Relaxed crystal structures

SnP2O7 (P63/m), relaxed in r2SCAN+rVV10:
{"group": "P6_3/m", "cell": {"a": 4.962, "c": 12.701}, "sites": [["Sn", "2b", 0, 0, 0], ["P", "4f", "1/3", "2/3", 0.127], ["O", "2c", "1/3", "2/3", 0.25], ["O", "12i", 0.059, 0.3563, 0.0942]]}

PbP2O7 (P-1), relaxed in r2SCAN+rVV10:
{"group": "P-1", "cell": {"a": 5.009, "b": 6.868, "c": 8.572, "alpha": 66.22, "beta": 90.17, "gamma": 89.3}, "sites": [["Pb", "2i", 0.2487, 0.2089, 0.2317], ["P", "2i", 0.2523, 0.1377, 0.654], ["P", "2i", 0.278, 0.448, 0.813], ["O", "2i", 0.0442, 0.9127, 0.3283], ["O", "2i", 0.1268, 0.6585, 0.7363], ["O", "2i", 0.1492, 0.2805, 0.9698], ["O", "2i", 0.273, 0.3612, 0.6676], ["O", "2i", 0.3671, 0.1821, 0.4803], ["O", "2i", 0.4217, 0.976, 0.7974], ["O", "2i", 0.4297, 0.5173, 0.1548]]}

TiSi(P2O7)2 (P-3), relaxed in r2SCAN+rVV10:
{"group": "P-3", "cell": {"a": 4.796, "c": 12.262}, "sites": [["Si", "1a", 0, 0, 0], ["Ti", "1b", 0, 0, 0.5], ["P", "2d", "1/3", "2/3", 0.1161], ["P", "2d", "1/3", "2/3", 0.3708], ["O", "2d", "1/3", "2/3", 0.2435], ["O", "6g", 0.0747, 0.3308, 0.0837], ["O", "6g", 0.0522, 0.3467, 0.4062]]}

TiP2O7 (P63/m), relaxed in r2SCAN:
{"group": "P6_3/m", "cell": {"a": 5.045, "c": 12.43}, "sites": [["Ti", "2b", 0, 0, 0], ["P", "4f", "1/3", "2/3", 0.1241], ["O", "2c", "1/3", "2/3", 0.25], ["O", "12i", 0.0897, 0.3485, 0.0901]]}

TiP2O7 (P-1), relaxed in r2SCAN+rVV10:
{"group": "P-1", "cell": {"a": 5.118, "b": 6.561, "c": 8.082, "alpha": 70.37, "beta": 87.69, "gamma": 87.91}, "sites": [["Ti", "2i", 0.2397, 0.1969, 0.227], ["P", "2i", 0.2401, 0.1147, 0.6648], ["P", "2i", 0.2843, 0.4641, 0.8054], ["O", "2i", 0.0329, 0.9439, 0.2573], ["O", "2i", 0.0821, 0.6457, 0.7522], ["O", "2i", 0.2111, 0.287, 0.9759], ["O", "2i", 0.2864, 0.357, 0.6549], ["O", "2i", 0.2683, 0.1198, 0.4772], ["O", "2i", 0.4488, 0.9719, 0.7803], ["O", "2i", 0.4427, 0.4551, 0.1954]]}

AlV(P2O7)2 (P21), relaxed in r2SCAN+rVV10:
{"group": "P2_1", "cell": {"a": 4.853, "b": 12.232, "c": 9.075, "beta": 120.85}, "sites": [["V", "2a", 0.1363, 0.1524, 0.092], ["Al", "2a", 0.8645, 0.8479, 0.3989], ["P", "2a", 0.2889, 0.6918, 0.3184], ["P", "2a", 0.7428, 0.3111, 0.1966], ["P", "2a", 0.3879, 0.0144, 0.4417], ["P", "2a", 0.6109, 0.9779, 0.0509], ["O", "2a", 0.3365, 0.569, 0.3865], ["O", "2a", 0.6797, 0.4333, 0.1261], ["O", "2a", 1.0001, 0.1788, 0.869], ["O", "2a", 0.8391, 0.0324, 0.0047], ["O", "2a", 0.8222, 0.2448, 0.0789], ["O", "2a", 0.2431, 0.111, 0.3093], ["O", "2a", 0.4224, 0.2711, 0.1721], ["O", "2a", 0.4635, 0.0655, 0.11], ["O", "2a", -0.0168, 0.8142, 0.6251], ["O", "2a", 0.1435, 0.9701, 0.4793], ["O", "2a", 0.1902, 0.7586, 0.4208], ["O", "2a", 0.7529, 0.8843, 0.1718], ["O", "2a", 0.583, 0.7273, 0.3178], ["O", "2a", 0.5364, 0.9353, 0.3788]]}

AlV(P2O7)2 (P21), relaxed in PBE0:
{"group": "P2_1", "cell": {"a": 4.974, "b": 12.38, "c": 9.302, "beta": 121.2}, "sites": [["V", "2a", 0.1187, 0.1489, 0.0903], ["Al", "2a", 0.8791, 0.8512, 0.3994], ["P", "2a", 0.3044, 0.6964, 0.3158], ["P", "2a", 0.7253, 0.3054, 0.1977], ["P", "2a", 0.4032, 0.0172, 0.4426], ["P", "2a", 0.5903, 0.9758, 0.0489], ["O", "2a", 0.3526, 0.577, 0.3881], ["O", "2a", 0.6641, 0.4255, 0.1274], ["O", "2a", -0.042, 0.1786, 0.8726], ["O", "2a", 0.8222, 0.0345, 0.0162], ["O", "2a", 0.8326, 0.2411, 0.0949], ["O", "2a", 0.26, 0.1088, 0.306], ["O", "2a", 0.4066, 0.2621, 0.1595], ["O", "2a", 0.4093, 0.0587, 0.088], ["O", "2a", 1.0288, 0.8111, 0.6231], ["O", "2a", 0.1559, 0.9704, 0.4687], ["O", "2a", 0.1807, 0.7631, 0.401], ["O", "2a", 0.7291, 0.8868, 0.1726], ["O", "2a", 0.5984, 0.7337, 0.3264], ["O", "2a", 0.58, 0.941, 0.3992]]}

GaV(P2O7)2 (P21), relaxed in r2SCAN+rVV10:
{"group": "P2_1", "cell": {"a": 4.854, "b": 12.323, "c": 9.079, "beta": 120.75}, "sites": [["V", "2a", 0.1379, 0.1529, 0.0879], ["Ga", "2a", 0.8614, 0.8481, 0.3981], ["P", "2a", 0.2888, 0.6896, 0.3204], ["P", "2a", 0.7474, 0.3109, 0.1926], ["P", "2a", 0.3782, 0.0166, 0.4375], ["P", "2a", 0.6115, 0.9794, 0.0465], ["O", "2a", 0.3351, 0.5687, 0.3931], ["O", "2a", 0.681, 0.4335, 0.1276], ["O", "2a", 0.0079, 0.1773, 0.8641], ["O", "2a", 0.8322, 0.0359, -0.003], ["O", "2a", 0.8263, 0.2476, 0.0722], ["O", "2a", 0.2356, 0.1118, 0.3035], ["O", "2a", 0.4301, 0.2689, 0.1694], ["O", "2a", 0.4641, 0.0645, 0.1086], ["O", "2a", 0.9733, 0.8128, 0.6307], ["O", "2a", 0.1373, 0.9774, 0.4817], ["O", "2a", 0.209, 0.7584, 0.4289], ["O", "2a", 0.7629, 0.8861, 0.1656], ["O", "2a", 0.5794, 0.721, 0.3126], ["O", "2a", 0.5088, 0.9346, 0.3688]]}

GaV(P2O7)2 (P-1), relaxed in r2SCAN+rVV10:
{"group": "P-1", "cell": {"a": 4.991, "b": 8.344, "c": 11.974, "alpha": 101.89, "beta": 87.03, "gamma": 90.78}, "sites": [["V", "2i", 0.2377, 0.9843, 0.2188], ["Ga", "2i", 0.241, 0.4885, 0.7123], ["P", "2i", 0.2345, 0.7189, 0.3899], ["P", "2i", 0.2467, 0.2204, 0.8879], ["P", "2i", 0.2804, 0.8307, 0.6298], ["P", "2i", 0.2874, 0.3308, 0.1405], ["O", "2i", 0.2941, 0.8556, 0.5016], ["O", "2i", 0.2929, 0.3336, 0.007], ["O", "2i", 0.0366, 0.8521, 0.1055], ["O", "2i", 0.9161, 0.0378, 0.3073], ["O", "2i", 0.1875, 0.156, 0.1472], ["O", "2i", 0.276, 0.8221, 0.2952], ["O", "2i", 0.546, 0.9204, 0.1284], ["O", "2i", 0.4384, 0.1268, 0.3271], ["O", "2i", 0.0542, 0.3296, 0.6004], ["O", "2i", 0.9068, 0.5394, 0.8043], ["O", "2i", 0.1875, 0.6602, 0.6295], ["O", "2i", 0.2895, 0.3199, 0.8001], ["O", "2i", 0.566, 0.4158, 0.6231], ["O", "2i", 0.4275, 0.6462, 0.8261]]}

AlV(P2O7)2 (P-1), relaxed in r2SCAN+rVV10:
{"group": "P-1", "cell": {"a": 4.988, "b": 8.298, "c": 11.851, "alpha": 101.82, "beta": 87.02, "gamma": 90.77}, "sites": [["V", "2i", 0.2402, 0.9834, 0.2162], ["Al", "2i", 0.2411, 0.4868, 0.713], ["P", "2i", 0.2362, 0.7146, 0.3886], ["P", "2i", 0.2425, 0.2244, 0.8876], ["P", "2i", 0.2805, 0.8275, 0.6317], ["P", "2i", 0.285, 0.3348, 0.1403], ["O", "2i", 0.2881, 0.852, 0.5022], ["O", "2i", 0.2922, 0.343, 0.0059], ["O", "2i", 0.0391, 0.8497, 0.1021], ["O", "2i", 0.9178, 0.0421, 0.304], ["O", "2i", 0.2001, 0.1546, 0.1417], ["O", "2i", 0.2716, 0.8206, 0.2939], ["O", "2i", 0.5492, 0.9161, 0.1266], ["O", "2i", 0.4379, 0.1257, 0.3264], ["O", "2i", 0.0484, 0.3413, 0.6034], ["O", "2i", 0.9232, 0.5449, 0.8028], ["O", "2i", 0.1978, 0.6553, 0.6332], ["O", "2i", 0.2781, 0.3199, 0.7959], ["O", "2i", 0.5531, 0.4142, 0.6259], ["O", "2i", 0.4343, 0.633, 0.8232]]}

AlV(P2O7)2 (P21/c), relaxed in r2SCAN+rVV10:
{"group": "P2_1/c", "cell": {"a": 9.694, "b": 12.245, "c": 9.101, "beta": 120.86}, "sites": [["V", "4e", 0.0751, 0.1525, 0.3511], ["Al", "4e", 0.5636, 0.1512, 0.3426], ["P", "4e", 0.1401, 0.6909, 0.5605], ["P", "4e", 0.6284, 0.6914, 0.5591], ["P", "4e", 0.1974, 0.0168, 0.6973], ["P", "4e", 0.6903, 0.0221, 0.6949], ["O", "4e", 0.1611, 0.57, 0.6323], ["O", "4e", 0.6688, 0.5685, 0.6282], ["O", "4e", 0.0035, 0.182, 0.1222], ["O", "4e", 0.5064, 0.1842, 0.1204], ["O", "4e", 0.9269, 0.0304, 0.2656], ["O", "4e", 0.4184, 0.0322, 0.2568], ["O", "4e", 0.9122, 0.2408, 0.3349], ["O", "4e", 0.4025, 0.2434, 0.3223], ["O", "4e", 0.1234, 0.1131, 0.5701], ["O", "4e", 0.6202, 0.112, 0.5666], ["O", "4e", 0.2114, 0.2687, 0.4267], ["O", "4e", 0.7088, 0.271, 0.4272], ["O", "4e", 0.2287, 0.0644, 0.3621], ["O", "4e", 0.7303, 0.0645, 0.3638]]}

AlV(P2O7)2 (P-1), relaxed in r2SCAN+rVV10:
{"group": "P-1", "cell": {"a": 7.365, "b": 9.607, "c": 7.7, "alpha": 85.4, "beta": 106.18, "gamma": 89.89}, "sites": [["V", "2i", 0.213, 0.5954, 0.7795], ["Al", "2i", 0.2858, 0.9126, 0.2248], ["P", "2i", 0.436, 0.6144, 0.1989], ["P", "2i", 0.385, 0.8754, 0.6637], ["P", "2i", 0.1157, 0.6326, 0.3284], ["P", "2i", 0.0681, 0.899, 0.8034], ["O", "2i", 0.318, 0.5645, 0.3377], ["O", "2i", 0.1778, 0.934, 0.6541], ["O", "2i", 0.0962, 0.7743, 0.2298], ["O", "2i", 0.0678, 0.7336, 0.8176], ["O", "2i", 0.3284, 0.5509, 0.0209], ["O", "2i", 0.393, 0.8653, 0.4739], ["O", "2i", 0.6285, 0.5435, 0.2744], ["O", "2i", 0.5303, 0.9592, 0.782], ["O", "2i", 0.1029, 0.6267, 0.5215], ["O", "2i", 0.1795, 0.9494, -0.0221], ["O", "2i", 0.9704, 0.5342, 0.2199], ["O", "2i", 0.8702, -0.048, 0.7247], ["O", "2i", 0.4409, 0.7693, 0.1788], ["O", "2i", 0.3903, 0.7247, 0.7595]]}

AlV(P2O7)2 (P-1), relaxed in r2SCAN+rVV10:
{"group": "P-1", "cell": {"a": 8.333, "b": 7.98, "c": 8.324, "alpha": 111.53, "beta": 109.96, "gamma": 75.38}, "sites": [["V", "2i", 0.327, 0.0957, 0.2282], ["Al", "2i", 0.8327, 0.5907, 0.2257], ["P", "2i", 0.5051, 0.275, 0.6663], ["P", "2i", 0.0103, 0.7619, 0.6621], ["P", "2i", 0.7816, 0.4888, 0.8102], ["P", "2i", 0.2788, 0.9951, 0.8039], ["O", "2i", 0.6502, 0.3594, 0.6515], ["O", "2i", 0.1457, 0.8672, 0.6549], ["O", "2i", 0.1242, 0.0815, 0.2564], ["O", "2i", 0.6228, 0.577, 0.2577], ["O", "2i", 0.2616, 0.3379, 0.2492], ["O", "2i", 0.7535, 0.8369, 0.2459], ["O", "2i", 0.2394, 0.0277, 0.9822], ["O", "2i", 0.7335, 0.5281, 0.9786], ["O", "2i", 0.4312, 0.1595, 0.4733], ["O", "2i", 0.9263, 0.6637, 0.474], ["O", "2i", 0.4021, 0.8536, 0.219], ["O", "2i", 0.9005, 0.3463, 0.211], ["O", "2i", 0.5415, 0.1104, 0.194], ["O", "2i", 0.0417, 0.6071, 0.1972]]}
